Relaxed crystal structures

MnN (Fm-3m), relaxed in PBE:
{"group": "Fm-3m", "cell": {"a": 4.149}, "sites": [["Mn", "4a", 0, 0, 0], ["N", "4b", 0.5, 0.5, 0.5]]}

Mn3GeN (Pm-3m), relaxed in r2SCAN:
{"group": "Pm-3m", "cell": {"a": 4.003}, "sites": [["Ge", "1a", 0, 0, 0], ["N", "1b", 0.5, 0.5, 0.5], ["Mn", "3c", 0, 0.5, 0.5]]}

ZrMn2 (Fd-3m), relaxed in r2SCAN:
{"group": "Fd-3m", "origin": 2, "cell": {"a": 7.344}, "sites": [["Zr", "8b", 0.375, 0.375, 0.375], ["Mn", "16c", 0, 0, 0]]}

Mn3CN (I4mm), relaxed in r2SCAN:
{"group": "I4mm", "cell": {"a": 2.904, "c": 12.192}, "sites": [["Mn", "2a", 0, 0, 0], ["Mn", "2a", 0, 0, 0.3317], ["Mn", "2a", 0, 0, 0.6701], ["C", "2a", 0, 0, 0.1624], ["N", "2a", 0, 0, 0.8391]]}

Mn3CN (C2/m), relaxed in r2SCAN:
{"group": "C2/m", "cell": {"a": 12.53, "b": 2.899, "c": 5.816, "beta": 103.51}, "sites": [["Mn", "4i", -0.0034, 0, 0.25], ["Mn", "4i", 0.3307, 0, 0.4175], ["Mn", "4i", 0.6681, 0, 0.0871], ["C", "4i", 0.1609, 0, 0.3318], ["N", "4i", 0.8371, 0, 0.169]]}

Mn3CN (Cmcm), relaxed in r2SCAN:
{"group": "Cmcm", "cell": {"a": 4.093, "b": 12.42, "c": 4.133}, "sites": [["Mn", "4c", 0, 0.7571, 0.25], ["Mn", "4c", 0, 0.0822, 0.25], ["Mn", "4c", 0, 0.412, 0.25], ["C", "4c", 0, 0.9199, 0.25], ["N", "4c", 0, 0.2486, 0.25]]}

Mn5VN4 (Cmmm), relaxed in r2SCAN:
{"group": "Cmmm", "cell": {"a": 4.196, "b": 12.607, "c": 3.998}, "sites": [["V", "2a", 0, 0, 0], ["Mn", "2c", 0.5, 0, 0.5], ["Mn", "4i", 0, 0.331, 0], ["Mn", "4j", 0, 0.1642, 0.5], ["N", "2b", 0.5, 0, 0], ["N", "2d", 0, 0, 0.5], ["N", "4i", 0, 0.1692, 0]]}
